Relaxed surfaces of PuFeAl4 (Pmma)

Miller indices refer to the conventional cell with roughly a = 7.5 Å, b = 4.1 Å, c = 6.6 Å. A slab's termination, or an adsorbate's site, needn't be the most stable one. Unless it was free, the lattice is the bulk crystal's, which may come from another functional.

A (001) slab (32 Al, 8 Fe and 8 Pu atoms), relaxed in r2SCAN:
48
Lattice="7.5364 0 0 0 8.1823 0 0 0 26.9019" pbc="T T F"
Pu 1.884 0 7.584
Pu 1.884 4.091 7.584
Al 4.232 2.046 8.036
Al 7.072 2.046 8.036
Al 4.232 6.137 8.036
Al 7.072 6.137 8.036
Fe 5.652 0 8.65
Fe 5.652 4.091 8.65
Al 1.884 2.046 9.844
Al 1.884 6.137 9.844
Al 3.787 0 10.111
Al 7.518 0 10.111
Al 3.787 4.091 10.111
Al 7.518 4.091 10.111
Al 5.652 2.046 10.393
Al 5.652 6.137 10.393
Fe 1.884 0 11.486
Fe 1.884 4.091 11.486
Al 0.499 2.046 12.157
Al 3.269 2.046 12.157
Al 0.499 6.137 12.157
Al 3.269 6.137 12.157
Pu 5.652 0 12.672
Pu 5.652 4.091 12.672
Pu 1.884 0 14.23
Pu 1.884 4.091 14.23
Al 4.267 2.046 14.745
Al 7.037 2.046 14.745
Al 4.267 6.137 14.745
Al 7.037 6.137 14.745
Fe 5.652 0 15.416
Fe 5.652 4.091 15.416
Al 1.884 2.046 16.509
Al 1.884 6.137 16.509
Al 0.019 0 16.791
Al 3.749 0 16.791
Al 0.019 4.091 16.791
Al 3.749 4.091 16.791
Al 5.652 2.046 17.057
Al 5.652 6.137 17.057
Fe 1.884 0 18.252
Fe 1.884 4.091 18.252
Al 0.464 2.046 18.866
Al 3.304 2.046 18.866
Al 0.464 6.137 18.866
Al 3.304 6.137 18.866
Pu 5.652 0 19.318
Pu 5.652 4.091 19.318

A (211) slab (48 Al, 12 Fe and 12 Pu atoms), relaxed in r2SCAN:
72
Lattice="7.8025 0 0 3.5122 10.2635 0 0 0 29.7025" pbc="T T F"
Al 7.387 0.48 7.719
Fe 4.524 8.748 7.711
Pu 5.63 3.317 8.219
Al 6.959 8.139 8.25
Al 2.333 0.425 8.278
Al 7.947 5.429 8.36
Al 4.957 6.38 8.359
Al 8.731 2.775 8.486
Al 2.797 4.724 8.684
Pu 9.992 7.903 8.844
Al 5.002 0.362 9.227
Fe 3.37 2.366 9.221
Fe 6.66 6.375 10.208
Al 5.049 8.428 10.187
Pu 7.797 0.897 10.8
Al 7.172 3.972 10.858
Al 9.131 5.835 10.885
Al 2.133 3.157 11.023
Al 7.787 8.297 10.968
Al 3.01 0.504 11.056
Al 4.978 2.345 11.175
Pu 4.309 5.417 11.323
Fe 8.987 10.162 11.733
Al 2.832 8.204 11.865
Al 7.145 6.031 12.714
Fe 8.762 4.058 12.836
Pu 5.668 8.842 13.279
Al 1.478 1.631 13.438
Al 3.459 3.464 13.47
Al 4.306 0.801 13.557
Al 2.15 5.934 13.563
Al 8.633 8.396 13.667
Al 10.608 10.237 13.732
Pu 6.432 3.134 13.93
Fe 3.321 7.811 14.331
Al 4.955 5.863 14.4
Al 1.48 3.644 15.302
Fe 3.115 1.696 15.372
Pu 7.806 6.373 15.773
Al 5.605 1.112 16.036
Al 7.142 9.534 15.971
Al 4.286 3.573 16.14
Al 9.932 8.706 16.145
Al 2.976 6.043 16.233
Al 4.957 7.876 16.265
Pu 0.767 0.665 16.423
Fe 5.476 5.45 16.866
Al 7.092 3.477 16.988
Al 3.604 1.303 17.838
Fe 8.763 9.609 17.97
Pu 2.126 4.091 18.38
Al 9.26 7.162 18.528
Al 3.425 9.003 18.647
Al 6.451 1.21 18.735
Al 4.302 6.35 18.68
Al 5.107 3.673 18.818
Al 7.066 5.536 18.845
Pu 6.441 8.61 18.902
Al 1.386 1.079 19.516
Fe 7.578 3.132 19.495
Fe 3.065 7.141 20.482
Al 9.235 9.145 20.476
Pu 4.246 1.604 20.859
Al 3.639 4.784 21.019
Al 5.507 6.732 21.217
Al 1.478 3.128 21.343
Al 6.291 4.079 21.343
Al 4.102 9.083 21.424
Al 7.279 1.368 21.453
Pu 8.608 6.19 21.484
Fe 1.911 0.759 21.992
Al 6.85 9.028 21.984

A (101) slab (48 Al, 12 Fe and 12 Pu atoms), relaxed in r2SCAN with the first 28 atoms held:
72
Lattice="8.1823 0 0 -4.0911 10.0468 0 0 0 29.5551" pbc="T T F"
Al 0 5.653 11.968
Al 4.091 5.653 11.968
Pu 0 2.581 12.604
Pu 4.091 2.581 12.604
Al -2.046 7.249 13.007
Al 2.046 7.249 13.007
Al 2.046 0.168 13.261
Al 6.137 0.168 13.261
Al 2.046 4.681 13.839
Al 6.137 4.681 13.839
Fe 0 6.143 14.261
Fe 4.091 6.143 14.261
Al 0 8.48 14.459
Al 4.091 8.48 14.459
Fe 0 0.77 14.658
Fe 4.091 0.77 14.658
Al 2.046 2.232 15.08
Al 6.137 2.232 15.08
Al -2.046 6.745 15.658
Al 2.046 6.745 15.658
Al -2.046 9.711 15.912
Al 2.046 9.711 15.912
Pu 0 4.332 16.315
Pu 4.091 4.332 16.315
Al 0 1.26 16.951
Al 4.091 1.26 16.951
Pu 0 8.234 17.588
Pu 4.091 8.234 17.588
Pu 0 7.035 7.769
Pu 4.091 7.035 7.769
Al 2.046 1.494 8.056
Al 6.137 1.494 8.056
Al 2.046 4.631 8.279
Al 6.137 4.631 8.279
Al -2.046 9.085 8.941
Al 2.046 9.085 8.941
Fe 0 0.458 9.182
Fe 4.091 0.458 9.183
Al 0 2.858 9.22
Al 4.091 2.858 9.22
Fe 0 5.199 9.665
Fe 4.091 5.199 9.665
Al -2.046 6.633 10.137
Al 2.046 6.633 10.137
Al 2.046 1.128 10.685
Al 6.137 1.128 10.685
Al 2.046 4.023 10.868
Al 6.137 4.023 10.868
Pu 0 8.773 11.369
Pu 4.091 8.773 11.369
Al 2.046 2.848 18.019
Al 6.137 2.848 18.019
Al -2.046 5.775 18.226
Al 2.046 5.775 18.226
Al 2.046 0.269 18.82
Al 6.137 0.269 18.82
Fe 0 1.683 19.248
Fe 4.091 1.683 19.248
Al 0 4.014 19.564
Al 4.091 4.014 19.564
Fe 0 6.374 19.598
Fe 4.091 6.374 19.598
Al -2.046 7.876 20.056
Al 2.046 7.876 20.056
Al 2.046 2.385 20.64
Al 6.137 2.385 20.64
Al -2.046 5.321 20.858
Al 2.046 5.321 20.858
Pu 0 0.015 21.231
Pu 4.091 0.015 21.231
Al 0 7.123 21.878
Al 4.091 7.123 21.878

A (102) slab (64 Al, 16 Fe and 16 Pu atoms), relaxed in r2SCAN:
96
Lattice="8.1823 0 0 -4.0911 16.4721 0 0 0 27.6943" pbc="T T F"
Al 2.05 4.721 7.713
Al 6.133 4.721 7.713
Al 0 16.337 7.859
Al 2.043 1.753 8.332
Al 6.139 1.753 8.332
Fe 4.091 5.743 8.741
Al 2.036 7.288 8.674
Al 6.146 7.288 8.674
Fe 0 5.73 8.751
Al 0 3.382 9.069
Al 4.091 3.433 9.168
Pu 4.091 9.577 9.245
Pu 0 9.602 9.257
Pu 4.091 13.855 9.33
Pu 0 13.794 9.447
Fe 0 1.111 9.755
Fe 4.091 1.191 9.873
Al -2.038 16.137 9.933
Al 2.038 16.137 9.933
Al 2.035 5.05 10.329
Al 6.147 5.05 10.329
Al -2.074 11.642 10.587
Al 2.074 11.642 10.587
Al 0 6.879 10.798
Al 4.091 6.881 10.801
Al 2.027 2.198 10.971
Al 6.156 2.198 10.971
Al -2.048 8.738 11.302
Al 2.048 8.738 11.302
Fe 0 12.68 11.742
Fe 4.091 12.681 11.778
Al -2.065 14.173 11.791
Al 2.065 14.173 11.791
Pu 4.091 0.042 12.326
Pu 0 0.113 12.335
Pu 0 4.103 12.349
Al 0 10.381 12.286
Al 4.091 10.376 12.292
Pu 4.091 4.191 12.388
Fe 0 8.091 12.8
Fe 4.091 8.089 12.804
Al 2.036 6.545 12.871
Al 6.147 6.545 12.871
Al -2.047 11.954 13.297
Al 2.046 11.954 13.297
Al 2.05 2.038 13.731
Al 6.133 2.038 13.731
Al 0 13.786 13.836
Al 4.091 13.799 13.858
Al -2.05 9.074 13.963
Al 2.05 9.074 13.963
Al -2.045 15.631 14.397
Al 2.045 15.631 14.397
Al 2.036 4.567 14.823
Al 6.147 4.567 14.823
Fe 0 3.021 14.894
Fe 4.091 3.024 14.89
Pu 4.091 6.921 15.307
Pu 0 7.01 15.345
Al 0 0.732 15.408
Al 4.091 0.736 15.403
Pu 0 11 15.359
Pu 4.091 11.07 15.368
Al -2.026 13.411 15.903
Al 2.026 13.411 15.903
Fe 0 14.903 15.916
Fe 4.091 14.904 15.952
Al 2.047 2.374 16.392
Al 6.135 2.374 16.392
Al -2.027 8.915 16.723
Al 2.027 8.915 16.723
Al 0 4.233 16.896
Al 4.091 4.232 16.893
Al -2.017 15.943 17.107
Al 2.017 15.943 17.107
Al 2.035 6.062 17.366
Al 6.147 6.062 17.366
Fe 4.091 9.922 17.823
Al -2.053 11.448 17.761
Al 2.053 11.448 17.761
Fe 0 10.001 17.939
Pu 4.091 13.792 18.247
Pu 0 1.51 18.436
Pu 4.091 1.536 18.449
Pu 0 13.73 18.365
Al 4.091 7.679 18.527
Al 0 7.73 18.625
Fe 0 5.383 18.943
Al 2.036 3.824 19.02
Al 6.146 3.824 19.02
Fe 4.091 5.369 18.954
Al -2.044 9.36 19.361
Al 2.044 9.36 19.361
Al 4.091 11.25 19.834
Al 2.049 6.39 19.982
Al 6.133 6.391 19.982
